Relaxed point defects in Ti2CuSi2 (P4/mbm)

Each is one defect in a periodic cell, named by the atoms that it adds and removes. Nearby atoms may have rearranged, and its site needn't be the most stable one. Unless it was free, the lattice is the bulk crystal's, which may come from another functional.

One Ti vacancy (Cu12Si24Ti23), relaxed in r2SCAN:
59
Lattice="-6.1645 6.1645 -3.7282 0 12.329 -7.4564 0 -6.1645 -7.4564" pbc="T T T"
Ti -5.115 10.327 -16.787
Si -2.256 6.995 -14.899
Si -5.343 8.432 -14.918
Cu -3.071 9.254 -14.926
Si -3.898 11.519 -14.913
Ti -5.101 4.156 -13.076
Ti -4.144 13.41 -13.058
Ti -2.031 5.106 -13.036
Ti -4.141 7.219 -13.036
Ti -1.002 8.247 -13.043
Ti -5.093 10.29 -13.05
Si -2.262 0.817 -11.198
Si -5.313 2.312 -11.153
Cu -3.058 3.074 -11.248
Si -0.81 3.898 -11.195
Cu -0.009 6.176 -11.16
Si -2.288 6.96 -11.203
Si -5.35 8.433 -11.182
Cu -3.074 9.24 -11.162
Si -0.774 10.094 -11.215
Si -3.9 11.51 -11.183
Si -5.354 14.592 -11.186
Si -3.973 5.273 -11.077
Ti -1.999 -1.051 -9.306
Ti -4.145 1.039 -9.325
Ti -1.073 2.036 -9.336
Ti -2.044 5.091 -9.327
Ti -4.152 7.21 -9.322
Ti -1.082 8.176 -9.317
Ti -5.113 10.312 -9.31
Ti -2.013 11.256 -9.33
Ti -4.148 13.389 -9.32
Si -3.99 5.264 -7.575
Cu -0.003 0.028 -7.503
Si -2.262 0.823 -7.456
Si -5.32 2.305 -7.49
Si -0.82 3.89 -7.461
Cu -0.011 6.156 -7.47
Si -5.357 8.433 -7.453
Cu -3.084 9.237 -7.459
Si -0.821 10.063 -7.453
Si -3.886 11.52 -7.461
Cu -6.163 12.331 -7.465
Si -0.768 -2.222 -7.411
Cu -3.065 3.072 -7.416
Si -2.308 6.939 -7.449
Ti -2.049 -1.061 -5.586
Ti -1.053 2.01 -5.58
Ti -5.099 4.141 -5.567
Ti -2.049 5.088 -5.615
Ti -4.162 7.212 -5.596
Ti -1.049 8.162 -5.618
Cu -0.014 0.024 -3.673
Si -2.271 0.821 -3.718
Cu -3.084 3.084 -3.717
Si -0.826 3.904 -3.732
Si -3.896 5.356 -3.725
Ti -1.065 2.047 -1.847
Cu -0.005 0.015 -0.014

One Cu vacancy (Cu11Si24Ti24), relaxed in r2SCAN:
59
Lattice="-6.1645 6.1645 -3.7282 0 12.329 -7.4564 0 -6.1645 -7.4564" pbc="T T T"
Ti -5.063 10.275 -16.756
Si -2.13 6.902 -14.912
Si -5.344 8.425 -14.908
Cu -3.066 9.221 -14.898
Si -3.887 11.505 -14.903
Cu -6.162 12.321 -14.945
Ti -4.121 7.232 -13.058
Ti -5.104 10.313 -13.051
Ti -4.158 13.395 -13.052
Ti -5.083 4.114 -13.039
Ti -2.053 5.063 -13.025
Ti -1.09 8.198 -13.031
Si -2.271 0.799 -11.189
Si -5.426 2.124 -11.184
Cu -3.107 3.067 -11.17
Si -0.818 3.885 -11.177
Si -3.901 5.343 -11.178
Cu -6.163 6.158 -11.192
Si -2.268 6.976 -11.172
Si -5.349 8.428 -11.188
Cu -3.09 9.245 -11.185
Si -0.81 10.065 -11.188
Si -3.902 11.518 -11.189
Si -5.367 14.603 -11.181
Ti -2.047 -1.08 -9.33
Ti -4.118 1.091 -9.299
Ti -1.071 2.011 -9.32
Ti -5.101 4.13 -9.327
Ti -2.005 5.103 -9.327
Ti -4.159 7.226 -9.314
Ti -1.063 8.199 -9.314
Ti -5.093 10.318 -9.321
Ti -2.046 11.238 -9.342
Ti -4.118 13.409 -9.311
Si -0.797 -2.274 -7.46
Si -2.262 0.811 -7.452
Si -5.355 2.264 -7.453
Cu -3.074 3.084 -7.456
Si -0.815 3.901 -7.453
Si -3.896 5.353 -7.469
Si -2.263 6.986 -7.463
Si -5.346 8.445 -7.464
Cu -3.057 9.262 -7.471
Si -0.738 10.205 -7.457
Si -3.893 11.53 -7.452
Cu -0.002 6.171 -7.449
Ti -2.006 -1.066 -5.589
Ti -1.06 2.016 -5.59
Ti -5.075 4.131 -5.61
Ti -2.043 5.097 -5.583
Ti -4.112 7.266 -5.616
Ti -1.082 8.215 -5.602
Cu -0.002 0.008 -3.696
Si -2.277 0.824 -3.738
Cu -3.099 3.108 -3.743
Si -0.82 3.904 -3.733
Si -4.034 5.427 -3.729
Cu 0 6.165 -3.728
Ti -1.102 2.054 -1.885

One Si vacancy (Cu12Si23Ti24), relaxed in r2SCAN:
59
Lattice="-6.1645 6.1645 -3.7282 0 12.329 -7.4564 0 -6.1645 -7.4564" pbc="T T T"
Ti -5.129 10.32 -16.775
Si -2.249 6.998 -14.911
Si -5.356 8.441 -14.906
Cu -3.072 9.254 -14.906
Si -3.908 11.515 -14.908
Ti -4.137 7.222 -13.052
Ti -4.146 13.404 -13.056
Ti -5.062 4.191 -12.969
Ti -2.02 5.111 -13.049
Ti -1.058 8.183 -13.008
Ti -5.112 10.299 -13.047
Cu -6.16 0.009 -11.185
Si -2.274 0.822 -11.186
Si -5.316 2.299 -11.178
Cu -3.071 3.071 -11.187
Si -0.845 3.91 -11.183
Cu -0.017 6.179 -11.185
Si -2.391 6.857 -11.192
Si -5.333 8.403 -11.183
Cu -3.067 9.235 -11.192
Si -0.795 10.08 -11.2
Si -3.896 11.511 -11.183
Cu -6.159 12.326 -11.19
Si -5.352 14.594 -11.19
Ti -5.059 4.185 -9.388
Ti -1.077 8.172 -9.379
Ti -2.024 -1.059 -9.31
Ti -4.143 1.05 -9.315
Ti -1.07 2.007 -9.318
Ti -2.028 5.105 -9.324
Ti -4.135 7.227 -9.319
Ti -5.081 10.293 -9.322
Ti -2.019 11.268 -9.321
Ti -4.147 13.395 -9.307
Si -5.337 2.286 -7.474
Cu -3.075 3.078 -7.454
Si -0.807 3.888 -7.459
Si -3.892 5.35 -7.479
Si -2.25 6.987 -7.466
Cu -3.077 9.246 -7.463
Si -0.82 10.055 -7.466
Si -0.778 -2.235 -7.442
Cu -0.009 0.013 -7.448
Si -2.26 0.81 -7.447
Cu -6.164 6.177 -7.448
Si -5.336 8.448 -7.443
Si -3.893 11.517 -7.436
Ti -2.031 -1.058 -5.587
Ti -1.075 2.033 -5.579
Ti -5.091 4.145 -5.596
Ti -2.013 5.098 -5.598
Ti -4.14 7.212 -5.6
Ti -1.057 8.171 -5.591
Si -2.268 0.821 -3.716
Cu -3.077 3.085 -3.716
Si -0.795 3.92 -3.712
Si -3.895 5.346 -3.727
Cu -0.001 6.171 -3.734
Ti -1.039 2.045 -1.86
